Relaxed surfaces of SiZn3Ni4 (Im-3m)

Miller indices refer to the conventional cell with roughly a = 5.6 Å. A slab's termination, or an adsorbate's site, needn't be the most stable one. Unless it was free, the lattice is the bulk crystal's, which may come from another functional.

A (110) slab (8 Ni, 2 Si and 6 Zn atoms), relaxed in RPBE with the first 8 atoms held:
16
Lattice="5.0189 0 0 -1.673 4.7319 0 0 0 20.1269" pbc="T T F"
Zn 0 0 9.039
Ni 2.509 0 9.039
Ni -0.836 2.366 9.039
Si 1.673 2.366 9.039
Ni 0.836 1.183 11.088
Zn 3.346 1.183 11.088
Zn 0 3.549 11.088
Ni 2.509 3.549 11.088
Zn 3.428 1.125 6.784
Zn -0.082 3.607 6.784
Ni 0.917 1.297 7.165
Ni 2.429 3.435 7.165
Si 0 0 13.086
Ni 2.509 0 13.097
Ni -0.836 2.366 13.097
Zn 1.673 2.366 13.323

A (110) slab (8 Ni, 2 Si and 6 Zn atoms), relaxed in RPBE with the first 8 atoms held:
16
Lattice="5.0189 0 0 -1.673 4.7319 0 0 0 20.1269" pbc="T T F"
Zn 3.428 1.125 5.534
Zn -0.082 3.607 5.534
Ni 0.917 1.297 5.915
Ni 2.429 3.435 5.915
Zn 0 0 7.789
Ni 2.509 0 7.789
Ni -0.836 2.366 7.789
Si 1.673 2.366 7.789
Zn 3.397 1.147 9.833
Ni 0.889 1.257 9.783
Ni 2.457 3.475 9.783
Zn -0.051 3.585 9.833
Si 0 0 11.793
Ni 2.509 0 11.833
Ni -0.836 2.366 11.833
Zn 1.673 2.366 12.07

A (110) slab with H added as an adsorbate (1 H, 8 Ni, 2 Si and 6 Zn atoms), relaxed in RPBE with the first 8 atoms held:
17
Lattice="5.0189 0 0 -1.673 4.7319 0 0 0 20.1269" pbc="T T F"
Zn 1.673 2.366 5.554
Si 0 0 5.791
Ni 2.509 0 5.78
Ni -0.836 2.366 5.78
Ni 0.836 1.183 7.789
Zn 3.346 1.183 7.789
Zn 0 3.549 7.789
Ni 2.509 3.549 7.789
Si 1.673 2.366 9.716
Zn 0 0 9.847
Ni 2.509 0 9.846
Ni -0.836 2.366 9.846
Ni 0.95 1.343 11.698
Ni 2.396 3.389 11.698
Zn 3.466 1.098 12.039
Zn -0.12 3.634 12.039
H 1.673 2.366 12.802

A (110) slab with H added as an adsorbate (1 H, 8 Ni, 2 Si and 6 Zn atoms), relaxed in RPBE with the first 8 atoms held:
17
Lattice="5.0189 0 0 -1.673 4.7319 0 0 0 20.1269" pbc="T T F"
Zn 3.428 1.125 5.534
Zn -0.082 3.607 5.534
Ni 0.917 1.297 5.915
Ni 2.429 3.435 5.915
Zn 0 0 7.789
Ni 2.509 0 7.789
Ni -0.836 2.366 7.789
Si 1.673 2.366 7.789
Zn 3.4 1.145 9.796
Ni 0.893 1.224 9.792
Ni 2.489 3.482 9.792
Zn -0.005 3.552 9.873
Si -1.513 4.619 11.726
Ni 2.689 0.016 11.873
Ni 4.227 2.191 11.873
Zn 1.687 2.356 12.028
H 3.097 1.359 12.834

A (110) slab with H added as an adsorbate (1 H, 8 Ni, 2 Si and 6 Zn atoms), relaxed in RPBE with the first 8 atoms held:
17
Lattice="5.0189 0 0 -1.673 4.7319 0 0 0 20.1269" pbc="T T F"
Zn 1.673 2.366 5.554
Si 0 0 5.791
Ni 2.509 0 5.78
Ni -0.836 2.366 5.78
Ni 0.836 1.183 7.789
Zn 3.346 1.183 7.789
Zn 0 3.549 7.789
Ni 2.509 3.549 7.789
Si 1.665 2.416 9.742
Zn 4.97 0.027 9.791
Ni 4.133 2.401 9.859
Ni 0.785 4.728 9.885
Ni 0.845 1.395 11.601
Ni 2.365 3.56 11.744
Zn 3.32 1.204 12.024
Zn -0.167 3.667 12.096
H 3.222 3.872 13.035

A (110) slab with CO added as an adsorbate (1 C, 8 Ni, 1 O, 2 Si and 6 Zn atoms), relaxed in RPBE with the first 8 atoms held:
18
Lattice="5.0189 0 0 -1.673 4.7319 0 0 0 20.1269" pbc="T T F"
Zn 1.673 2.366 5.554
Si 0 0 5.791
Ni 2.509 0 5.78
Ni -0.836 2.366 5.78
Ni 0.836 1.183 7.789
Zn 3.346 1.183 7.789
Zn 0 3.549 7.789
Ni 2.509 3.549 7.789
Si 1.673 2.366 9.713
Zn 0 0 9.859
Ni 2.509 0 9.861
Ni -0.836 2.366 9.861
Ni 0.971 1.374 11.762
Ni 2.374 3.358 11.762
Zn 3.533 1.051 11.987
Zn -0.187 3.681 11.987
C 1.673 2.366 13.26
O 1.673 2.366 14.443

A (110) slab with CO added as an adsorbate (1 C, 8 Ni, 1 O, 2 Si and 6 Zn atoms), relaxed in RPBE with the first 8 atoms held:
18
Lattice="5.0189 0 0 -1.673 4.7319 0 0 0 20.1269" pbc="T T F"
Zn 1.673 2.366 5.554
Si 0 0 5.791
Ni 2.509 0 5.78
Ni -0.836 2.366 5.78
Ni 0.836 1.183 7.789
Zn 3.346 1.183 7.789
Zn 0 3.549 7.789
Ni 2.509 3.549 7.789
Si 1.712 2.422 9.737
Zn 3.325 4.703 9.831
Ni 4.171 2.368 9.858
Ni 0.842 4.722 9.858
Ni 0.943 1.334 11.579
Ni 2.44 3.451 11.932
Zn 3.454 1.137 11.963
Zn -0.079 3.635 11.963
C 2.395 3.388 13.7
O 2.359 3.337 14.86

A (110) slab with CO added as an adsorbate (1 C, 8 Ni, 1 O, 2 Si and 6 Zn atoms), relaxed in RPBE with the first 8 atoms held:
18
Lattice="5.0189 0 0 -1.673 4.7319 0 0 0 20.1269" pbc="T T F"
Zn 3.428 1.125 5.534
Zn -0.082 3.607 5.534
Ni 0.917 1.297 5.915
Ni 2.429 3.435 5.915
Zn 0 0 7.789
Ni 2.509 0 7.789
Ni -0.836 2.366 7.789
Si 1.673 2.366 7.789
Ni 0.905 1.224 9.786
Ni 2.441 3.507 9.786
Zn 3.418 1.203 9.853
Zn -0.072 3.529 9.853
Si 0 0 11.678
Ni 2.509 0 11.775
Zn 1.673 2.366 11.969
Ni -0.836 2.366 12.114
C -0.836 2.366 13.889
O -0.836 2.366 15.046
